Relaxed surfaces of BaCsSiTe3 (C2/m)

Miller indices refer to the conventional cell with roughly a = 8.3 Å, b = 14.0 Å, c = 9.8 Å, beta = 107.6°. A slab's termination, or an adsorbate's site, needn't be the most stable one. Unless it was free, the lattice is the bulk crystal's, which may come from another functional.

A (001) slab (4 Ba, 4 Cs, 4 Si and 12 Te atoms), relaxed in r2SCAN:
24
Lattice="8.1317 0 0 -3.9158 7.1268 0 0 0 35.4797" pbc="T T F"
Cs -0.87 7.066 8.594
Te 1.184 2.073 10.935
Te 5.35 5.017 10.958
Te 1.828 7.117 11.01
Si -3.904 7.125 11.783
Ba 4.1 2.39 12.958
Ba 0.106 4.74 12.981
Si 0.013 0.014 14.148
Te 2.405 0.02 14.961
Te -1.15 2.106 14.957
Te 3.015 5.083 14.979
Cs 5.192 0.036 17.742
Cs -2.466 4.572 17.737
Te 3.876 2.501 20.523
Te 0.321 4.587 20.519
Te 3.926 6.651 20.501
Si 2.713 4.594 21.332
Ba 6.758 2.217 22.522
Ba -1.296 6.995 22.499
Si 2.714 4.61 23.697
Te 1.542 2.535 24.545
Te 5.114 4.618 24.47
Te 1.591 6.718 24.522
Cs -0.32 4.668 26.886

A (001) slab (4 Ba, 4 Cs, 4 Si and 12 Te atoms), relaxed in r2SCAN with the first 8 atoms held:
24
Lattice="8.1317 0 0 -3.9158 7.1268 0 0 0 32.7207" pbc="T T F"
Ba 4.103 2.383 12.965
Ba 0.113 4.744 12.965
Si 0.005 0.008 14.148
Te 2.398 0.01 14.955
Te -1.146 2.107 14.955
Te 3.006 5.081 14.981
Cs 5.189 0.041 17.74
Cs -2.463 4.567 17.74
Cs 6.693 2.569 8.367
Cs -0.972 7.103 8.367
Te 1.215 2.054 10.897
Te 5.353 5.016 10.895
Te 1.819 7.107 10.895
Si 4.211 7.118 11.772
Te 3.858 2.472 20.284
Te 0.309 4.571 20.284
Te 3.943 6.666 20.282
Si 2.715 4.59 21.099
Ba 6.735 2.216 22.418
Ba -1.301 6.969 22.418
Si 2.722 4.602 23.452
Te 1.529 2.584 24.303
Te 5.063 4.608 24.31
Te 1.601 6.656 24.31

A (110) slab (4 Ba, 4 Cs, 4 Si and 12 Te atoms), relaxed in r2SCAN:
24
Lattice="8.1317 0 0 -1.4901 9.8765 0 0 0 28.3598" pbc="T T F"
Te -0.362 8.524 8.101
Ba 4.069 0.406 8.588
Te 6.804 2.444 9.255
Cs 1.237 5.289 9.363
Te 4.272 7.885 10.269
Si 6.688 8.738 10.341
Si -0.052 1.136 10.978
Te 2.374 1.932 11.112
Cs 5.189 4.573 12.046
Te -0.242 7.432 12.161
Ba 2.609 9.326 13.07
Te 7.046 1.359 13.282
Te 3.812 6.7 15.077
Ba 6.758 8.61 15.29
Te 2.968 0.627 16.199
Cs 5.668 3.486 16.314
Te 0.352 6.127 17.248
Si 2.777 6.923 17.382
Si 2.679 9.198 18.019
Te 6.586 0.173 18.09
Cs 1.489 2.769 18.996
Te 4.053 5.615 19.104
Ba 6.788 7.653 19.772
Te 1.598 9.412 20.258

A (33-1) slab (10 Ba, 10 Cs, 10 Si and 30 Te atoms), relaxed in r2SCAN:
60
Lattice="8.1317 0 0 -0.2545 28.6528 0 0 0 30.6468" pbc="T T F"
Te 0.74 26.748 8.41
Ba 3.64 28.649 8.444
Te 6.692 2.081 8.596
Cs 2.407 23.943 10.388
Si 7.753 27.479 10.513
Si 7.897 1.187 10.59
Te 5.345 26.608 10.578
Te 2.2 1.924 10.662
Cs 4.793 4.532 10.739
Te 2.396 17.128 10.655
Ba 5.324 18.977 10.707
Te -0.065 21.089 10.869
Te 0.798 26.627 12.608
Cs 3.992 14.349 12.681
Te 6.818 1.949 12.767
Si 1.313 17.875 12.777
Te 3.637 21.016 12.832
Te 7.032 17.008 12.87
Si 1.207 20.236 12.856
Ba 3.716 28.57 13.027
Ba 6.825 9.412 13.138
Cs 6.342 23.807 13.094
Te 3.902 7.557 13.154
Te 1.45 11.472 13.276
Te 2.51 17.053 14.867
Te 0.159 21.015 15.022
Cs 5.603 4.671 15.234
Si 2.822 8.301 15.308
Si 2.629 10.659 15.339
Te 5.077 11.484 15.252
Ba 5.422 19.032 15.31
Ba -0.225 28.58 15.336
Te 0.375 7.475 15.394
Cs 7.98 14.288 15.413
Te 5.038 26.597 15.624
Te 2.942 1.906 15.78
Te 4.002 7.487 17.371
Ba 6.758 9.547 17.509
Te 1.549 11.402 17.493
Ba 1.481 19.042 17.619
Cs 6.987 23.805 17.553
Te 6.551 1.951 17.777
Te 1.56 26.596 17.815
Si 3.99 27.376 17.791
Si 4.138 1.084 17.869
Te 6.765 17.01 17.88
Cs 1.459 4.61 17.966
Te 4.399 20.985 18.039
Te 5.262 26.523 19.778
Cs 0.659 14.427 19.908
Ba -0.127 28.635 19.94
Te 3.055 1.832 19.992
Te 3.252 17.035 19.985
Si 5.686 17.772 20.057
Si 5.576 20.133 20.134
Te -0.148 21.004 20.069
Cs 2.79 23.669 20.258
Te 6.891 16.878 22.051
Ba 1.557 18.963 22.203
Te 4.457 20.864 22.237
